Relaxed structures from a DFT study of gaseous Hf(iPr)Cl3; name: trichloro(isopropyl)hafnium

They can include metastable forms and fragments. An ion may have rearranged or come apart. Learned potentials proposed many of the starting structures.

The neutral form of Hf(iPr)Cl3 (3 C, 3 Cl, 7 H and 1 Hf atoms, singlet), relaxed in ωB97X-D3(BJ):
14
pbc="F F F"
Hf 0.692 1.629 -0.519
C 0.266 -0.731 1.383
C -0.475 -0.039 0.23
C -0.806 -1 -0.921
H 1.233 -1.145 1.05
H 0.467 -0.046 2.222
H -0.322 -1.576 1.784
H -1.415 0.408 0.615
H 0.109 -1.436 -1.358
H -1.361 -0.504 -1.735
H -1.427 -1.844 -0.57
Cl 2.652 0.659 -1.335
Cl -0.633 2.609 -2.17
Cl 1.02 3.019 1.324

The cation of Hf(iPr)Cl3 (3 C, 3 Cl, 7 H and 1 Hf atoms, charge +1, doublet), relaxed in ωB97X-D3(BJ):
14
pbc="F F F"
Hf 0.936 -0.553 1.413
C 0.449 0.431 -1.621
C -0.199 0.652 -0.301
C -1.443 -0.088 0.105
H 0.493 -0.634 -1.902
H 1.445 0.891 -1.686
H -0.182 0.924 -2.394
H -0.009 1.62 0.203
H -1.553 -0.279 1.197
H -2.308 0.58 -0.091
H -1.587 -1.026 -0.448
Cl 3.075 0.151 1.065
Cl 0.703 -2.787 0.999
Cl 0.18 0.118 3.462

The anion of Hf(iPr)Cl3 (3 C, 3 Cl, 7 H and 1 Hf atoms, charge -1, doublet), relaxed in ωB97X-D3(BJ):
14
pbc="F F F"
Hf -1.486 1.023 0.67
C 0.542 -0.254 -1.523
C -0.015 -0.498 -0.118
C 1.116 -0.623 0.915
H 1.247 -1.051 -1.845
H 1.09 0.703 -1.572
H -0.261 -0.204 -2.279
H -0.58 -1.452 -0.123
H 0.729 -0.813 1.933
H 1.818 -1.45 0.679
H 1.717 0.303 0.96
Cl -2.443 -0.543 2.268
Cl -3.516 1.982 -0.269
Cl 0.043 2.877 0.304

The neutral form of Hf(iPr)Cl2 (3 C, 2 Cl, 7 H and 1 Hf atoms, doublet), relaxed in ωB97X-D3(BJ):
13
pbc="F F F"
Hf 0.059 1.803 0.695
C -1.313 -0.309 -0.164
C 0.159 -0.006 -0.497
C 1.102 -1.193 -0.354
H -1.906 0.609 0.106
H -1.398 -0.983 0.702
H -1.886 -0.737 -1.002
H 0.21 0.405 -1.529
H 0.826 -2.033 -1.018
H 2.138 -0.906 -0.594
H 1.099 -1.579 0.68
Cl 1.624 3.432 0.08
Cl -0.715 1.496 2.896

The cation of Hf(iPr)Cl2 (3 C, 2 Cl, 7 H and 1 Hf atoms, charge +1, singlet), relaxed in ωB97X-D3(BJ):
13
pbc="F F F"
Hf 1.516 -0.503 0.174
C -0.855 -0.776 -0.866
C -0.212 0.532 -0.398
C -0.547 0.8 1.071
H -1.915 -0.857 -0.581
H -0.411 -1.691 -0.359
H -0.741 -0.953 -1.944
H -0.34 1.386 -1.071
H -1.615 0.662 1.299
H -0.066 0.049 1.776
H -0.212 1.787 1.42
Cl 2.937 0.972 1.174
Cl 2.461 -1.406 -1.694

The anion of Hf(iPr)Cl2 (3 C, 2 Cl, 7 H and 1 Hf atoms, charge -1, singlet), relaxed in ωB97X-D3(BJ):
13
pbc="F F F"
Hf 0.33 1.88 0.894
C -1.39 -0.589 -0.092
C -0.032 0.071 -0.352
C 1.108 -0.949 -0.409
H -2.212 0.149 -0.093
H -1.406 -1.084 0.896
H -1.641 -1.363 -0.848
H -0.087 0.605 -1.331
H 0.938 -1.723 -1.187
H 2.078 -0.47 -0.622
H 1.218 -1.48 0.553
Cl 2.346 2.767 -0.084
Cl -1.25 2.187 2.674
